Relaxed crystal structures

YSi2 (Cmmm), relaxed in r2SCAN:
{"group": "Cmmm", "cell": {"a": 4.024, "b": 30.141, "c": 3.859}, "sites": [["Y", "4i", 0, 0.4252, 0], ["Y", "4j", 0, 0.3088, 0.5], ["Si", "2a", 0, 0, 0], ["Si", "2c", 0.5, 0, 0.5], ["Si", "4i", 0, 0.1531, 0], ["Si", "4i", 0, 0.2307, 0], ["Si", "4j", 0, 0.1082, 0.5]]}

YSn2 (Cmmm), relaxed in r2SCAN:
{"group": "Cmmm", "cell": {"a": 4.311, "b": 35.751, "c": 4.298}, "sites": [["Y", "4i", 0, 0.4324, 0], ["Y", "4j", 0, 0.322, 0.5], ["Sn", "2a", 0, 0, 0], ["Sn", "2c", 0.5, 0, 0.5], ["Sn", "4i", 0, 0.1422, 0], ["Sn", "4i", 0, 0.2229, 0], ["Sn", "4j", 0, 0.0874, 0.5]]}

ScSi2 (Cmmm), relaxed in r2SCAN:
{"group": "Cmmm", "cell": {"a": 3.776, "b": 29.18, "c": 3.688}, "sites": [["Sc", "4i", 0, 0.4259, 0], ["Sc", "4j", 0, 0.3125, 0.5], ["Si", "2a", 0, 0, 0], ["Si", "2c", 0.5, 0, 0.5], ["Si", "4i", 0, 0.1489, 0], ["Si", "4i", 0, 0.228, 0], ["Si", "4j", 0, 0.0999, 0.5]]}

ScGe2 (Cmmm), relaxed in r2SCAN:
{"group": "Cmmm", "cell": {"a": 3.825, "b": 31.46, "c": 3.789}, "sites": [["Sc", "4i", 0, 0.4313, 0], ["Sc", "4j", 0, 0.3203, 0.5], ["Ge", "2a", 0, 0, 0], ["Ge", "2c", 0.5, 0, 0.5], ["Ge", "4i", 0, 0.1445, 0], ["Ge", "4i", 0, 0.2245, 0], ["Ge", "4j", 0, 0.0925, 0.5]]}

PrSn2 (Cmmm), relaxed in r2SCAN:
{"group": "Cmmm", "cell": {"a": 4.526, "b": 35.254, "c": 4.42}, "sites": [["Pr", "4i", 0, 0.4307, 0], ["Pr", "4j", 0, 0.3157, 0.5], ["Sn", "2a", 0, 0, 0], ["Sn", "2c", 0.5, 0, 0.5], ["Sn", "4i", 0, 0.1444, 0], ["Sn", "4i", 0, 0.2256, 0], ["Sn", "4j", 0, 0.0905, 0.5]]}
